Relaxed surfaces of SiB3 (Imma)

Miller indices refer to the conventional cell with roughly a = 8.4 Å, b = 12.6 Å, c = 6.2 Å. A slab's termination, or an adsorbate's site, needn't be the most stable one. Unless it was free, the lattice is the bulk crystal's, which may come from another functional.

A (110) slab (48 B and 16 Si atoms), relaxed in r2SCAN:
64
Lattice="6.2055 0 0 3.1027 7.5429 0 0 0 27.6676" pbc="T T F"
B 3.054 5.495 6.999
Si 6.159 0.113 7.696
B 4.416 6.204 7.653
B 7.906 6.221 7.701
Si 6.16 6.943 8.028
B 2.125 4.571 8.111
B 3.968 4.552 8.094
B 6.177 2.05 8.758
B 5.2 3.625 8.942
B 7.101 3.652 8.946
B 3.031 5.889 8.85
Si 3.067 1.254 9.233
B 1.392 2.149 9.799
B 4.761 2.082 9.799
B 6.141 4.556 10.226
B 6.197 1.221 10.365
Si 5.892 6.558 10.508
Si 3.603 6.833 10.491
B 4.747 3.61 10.718
B 7.55 3.673 10.729
Si 3.044 4.548 11.251
B 0.96 2.142 11.538
B 5.208 2.099 11.528
B 6.15 3.599 11.799
B 6.213 7.435 12.299
B 2.136 1.409 12.599
B 4.07 1.376 12.598
Si 3.076 6.406 12.866
B 7.607 7.352 13.346
B 4.788 7.394 13.354
Si 5.808 4.453 13.643
B 3.114 2.274 13.824
B 6.194 6.441 13.843
Si 3.5 4.263 14.025
B 4.52 1.322 14.314
B 1.701 1.363 14.322
Si 6.232 2.31 14.802
B 5.239 7.34 15.07
B 7.172 7.307 15.069
B 3.095 1.281 15.369
B 3.158 5.117 15.869
B 4.1 6.616 16.139
B 8.348 6.574 16.13
Si 6.264 4.168 16.417
B 7.964 5.043 16.938
B 4.562 5.106 16.95
Si 5.705 1.882 17.177
Si 3.416 2.158 17.159
B 3.111 7.495 17.303
B 3.167 4.16 17.441
B 4.547 6.634 17.868
B 7.917 6.567 17.869
Si 6.241 7.462 18.435
B 2.207 5.064 18.722
B 4.108 5.091 18.726
B 6.277 2.826 18.817
B 3.131 6.666 18.909
Si 3.148 1.772 19.64
B 7.183 4.145 19.557
B 5.34 4.164 19.573
Si 6.252 1.06 19.972
B 1.402 2.494 19.967
B 4.892 2.512 20.015
B 6.254 3.221 20.669

A (110) slab (48 B and 16 Si atoms), relaxed in r2SCAN:
64
Lattice="6.2055 0 0 3.1027 7.5429 0 0 0 27.2696" pbc="T T F"
B 6.163 7.399 7.002
B 3.881 1.212 7.236
B 2.291 1.232 7.268
Si 3.078 6.249 7.724
B 7.629 7.279 7.849
B 4.729 7.319 7.932
Si 5.854 4.339 8.349
B 3.111 2.259 8.392
B 6.201 6.329 8.397
Si 3.537 4.196 8.534
B 4.573 1.297 8.826
B 1.689 1.332 8.898
Si 6.242 2.296 9.264
B 5.276 7.317 9.637
B 7.175 7.291 9.584
B 3.141 1.236 9.916
B 3.144 5.143 10.338
B 8.354 6.605 10.65
B 4.086 6.638 10.701
Si 6.19 4.167 10.832
B 7.908 5.032 11.346
B 4.523 5.091 11.447
Si 3.523 2.137 11.725
B 3.11 4.123 11.878
B 9.286 7.522 11.889
Si 5.836 1.983 12.014
B 7.874 6.541 12.351
B 4.473 6.592 12.43
Si 6.179 7.423 12.979
B 2.11 4.988 13.082
B 4.033 5.024 13.141
B 3.05 6.497 13.435
B 6.152 2.805 13.834
B 7.136 4.278 14.129
B 5.212 4.315 14.188
Si 3.076 1.879 14.29
B 1.37 2.71 14.84
B 4.771 2.761 14.919
Si 8.938 7.32 15.256
B 6.183 1.781 15.381
B 6.213 5.179 15.392
Si 6.626 7.165 15.545
B 7.625 4.212 15.823
B 4.805 4.271 15.923
Si 3.087 5.135 16.437
B 5.251 2.698 16.62
B 7.189 2.664 16.568
B 6.247 4.159 16.931
B 3.141 0.524 17.354
B 2.174 1.985 17.633
B 4.072 2.012 17.685
Si 3.139 7.006 18.006
B 1.689 0.427 18.372
B 4.573 0.463 18.444
Si 6.639 5.106 18.736
B 3.099 2.973 18.873
Si 2.751 4.963 18.921
B 6.214 7.043 18.878
B 1.627 1.983 19.337
B 4.527 2.024 19.421
Si 6.181 3.053 19.545
B 2.291 0.527 20.002
B 3.881 0.547 20.033
B 3.061 1.904 20.267

A (010) slab (96 B and 32 Si atoms), relaxed in r2SCAN with the first 48 atoms held:
128
Lattice="8.3643 0 0 0 12.4109 0 0 0 25.0763" pbc="T T F"
B 3.256 0.017 10.213
B 5.108 0.017 10.213
B 0.926 3.086 10.213
B 7.438 3.086 10.213
B 3.256 6.222 10.213
B 5.108 6.222 10.213
B 0.926 9.291 10.213
B 7.438 9.291 10.213
Si 4.182 3.118 10.741
Si 0 6.19 10.741
Si 4.182 9.324 10.741
Si 0 12.395 10.741
Si 2.246 0.395 11.939
Si 6.118 0.395 11.939
Si 1.936 2.707 11.939
Si 6.428 2.707 11.939
Si 2.246 6.601 11.939
Si 6.118 6.601 11.939
Si 1.936 8.913 11.939
Si 6.428 8.913 11.939
Si 4.182 3.118 13.137
Si 0 6.19 13.137
Si 4.182 9.324 13.137
Si 0 12.395 13.137
B 3.256 0.017 13.665
B 5.108 0.017 13.665
B 0.926 3.086 13.665
B 7.438 3.086 13.665
B 3.256 6.222 13.665
B 5.108 6.222 13.665
B 0.926 9.291 13.665
B 7.438 9.291 13.665
B 0 4.49 14.144
B 4.182 4.818 14.144
B 0 10.696 14.144
B 4.182 11.024 14.144
B 4.182 1.419 14.21
B 0 1.684 14.21
B 4.182 7.624 14.21
B 0 7.889 14.21
B 1.463 4.067 15.057
B 6.901 4.067 15.057
B 2.719 5.242 15.057
B 5.645 5.242 15.057
B 1.463 10.272 15.057
B 6.901 10.272 15.057
B 2.719 11.447 15.057
B 5.645 11.447 15.057
Si 7.399 6.208 7.041
Si 0.986 12.409 7.133
Si 5.197 3.067 7.171
Si 5.196 9.337 7.154
B 7.3 3.054 7.401
B 3.603 6.19 7.423
B 0.7 9.293 7.444
B 7.305 9.391 7.406
B 3.194 12.392 7.373
B 0.697 3.15 7.451
B 5.345 6.189 7.457
B 4.988 12.39 7.458
B 4.211 1.416 7.828
B 0.017 1.672 7.827
B 4.363 7.625 7.823
B 8.213 7.894 7.812
B 8.21 4.54 7.858
B 4.364 4.765 7.881
B 0.02 10.759 7.887
B 4.214 10.967 7.885
B 2.772 7.155 8.645
B 1.444 8.295 8.649
B 1.444 2.206 8.738
B 1.444 4.117 8.684
B 2.772 5.256 8.679
B 5.634 0.917 8.783
B 2.73 1.029 8.757
B 6.907 2.052 8.808
B 1.448 10.201 8.774
B 6.91 10.36 8.848
B 2.731 11.378 8.796
B 5.637 11.492 8.821
B 6.886 4.028 8.893
B 5.687 5.213 8.926
B 5.684 7.205 8.887
B 6.888 8.385 8.857
B 4.178 1.426 9.68
B 0.012 1.677 9.684
B 0.02 4.497 9.715
B 4.169 4.812 9.728
B 4.167 7.633 9.668
B 0.02 7.88 9.658
B 0.017 10.699 9.743
B 4.181 11.019 9.739
B 2.725 0.96 15.117
B 5.652 0.952 15.106
B 1.457 2.143 15.117
B 6.894 2.151 15.106
B 2.712 7.157 15.105
B 5.639 7.165 15.116
B 6.907 8.348 15.116
B 1.47 8.356 15.105
B 0.017 4.57 15.929
B 4.2 4.738 15.93
B 8.347 10.775 15.929
B 4.165 10.944 15.929
B 4.22 1.386 16.019
B 8.327 1.717 16.019
B 4.145 7.592 16.017
B 0.036 7.922 16.017
B 0.902 3.138 16.516
B 7.466 3.183 16.51
B 3.284 6.126 16.509
B 5.084 6.171 16.515
B 7.462 9.342 16.515
B 0.898 9.387 16.509
B 5.081 12.331 16.51
B 3.281 12.376 16.516
Si 0.062 0.056 17.094
Si 4.119 3.046 17.095
Si 8.304 6.262 17.093
Si 4.242 9.251 17.092
Si 2.254 10.079 17.85
Si 6.107 3.876 17.851
Si 1.927 5.434 17.85
Si 6.439 11.638 17.851
Si 2.076 0.019 18.179
Si 2.105 3.084 18.181
Si 6.29 6.228 18.178
Si 6.255 9.285 18.176
